Relaxed surfaces of KSc3Te4 (R-3m)

Miller indices refer to the conventional cell with roughly a = 4.2 Å, c = 45.4 Å. A slab's termination, or an adsorbate's site, needn't be the most stable one. Unless it was free, the lattice is the bulk crystal's, which may come from another functional.

A (0001) slab (1 K, 3 Sc and 4 Te atoms), relaxed in r2SCAN with the first 3 atoms held:
8
Lattice="4.2726 0 0 -2.1363 3.7002 0 0 0 27.8944" pbc="T T F"
Sc 2.136 1.233 11.803
Te 0 0 13.514
Sc 2.136 1.233 15.17
K 0 0 7.844
Te 0 2.467 10.205
Te 0 2.467 16.849
Sc 2.136 1.233 18.729
Te 0 0 20.157

A (10-17) slab (8 K, 24 Sc and 32 Te atoms), relaxed in r2SCAN:
64
Lattice="8.5452 0 0 -2.1363 17.1178 0 0 0 28.3402" pbc="T T F"
Sc 0.001 0.038 8.513
Te 0.002 12.348 9.019
Te 4.27 12.341 9.019
Te 0 2.747 9.084
Te 4.273 2.707 9.094
K 2.111 9.519 9.052
K 6.434 9.52 9.055
Te 0 6.658 9.343
Te 4.273 6.791 9.359
Sc 2.242 4.766 9.52
Sc 6.304 4.766 9.521
Sc 2.14 14.043 9.839
Sc 6.406 14.158 9.826
Te 0.102 16.234 9.834
Te 4.171 16.236 9.833
Sc 2.147 1.838 11.018
Sc 6.398 1.838 11.018
Te 2.143 4.532 12.323
Te 6.402 4.533 12.324
Sc 0.002 6.655 12.327
Sc 4.271 6.646 12.352
K -0.012 11.34 12.375
K 4.285 11.328 12.366
Te 2.129 8.621 12.568
Te 6.416 8.615 12.569
Te 2.137 14.034 12.65
Te 6.408 14.045 12.668
Sc -0.018 16.054 12.817
Sc 4.29 16.055 12.817
Te 0 1.037 12.962
Te 4.272 1.041 12.978
Sc 0 3.74 14.166
Sc 4.273 3.725 14.174
Te 0 6.424 15.362
Te 4.272 6.428 15.378
Sc 2.154 8.529 15.523
Sc 6.392 8.528 15.524
Te -0.001 10.549 15.69
Te 4.274 10.537 15.672
Te 0.007 15.962 15.772
Te 4.265 15.968 15.772
Sc 0.002 0.819 15.989
Sc 4.27 0.81 16.013
Te 2.13 2.933 16.017
Te 6.416 2.932 16.017
K 2.149 13.243 15.966
K 6.397 13.254 15.974
Sc 2.126 5.627 17.322
Sc 6.419 5.627 17.322
Te 2.035 8.349 18.506
Te 6.511 8.347 18.507
Sc 4.276 10.425 18.514
Sc -0.003 10.54 18.501
Sc 2.031 2.699 18.82
Sc 6.514 2.699 18.819
Te 0 0.674 18.981
Te 4.273 0.807 18.997
Te 0 4.758 19.246
Te 4.272 4.718 19.256
Te 2.134 12.234 19.321
Te 6.411 12.242 19.321
K 0.025 15.064 19.288
K 4.248 15.062 19.286
Sc 4.272 7.427 19.827
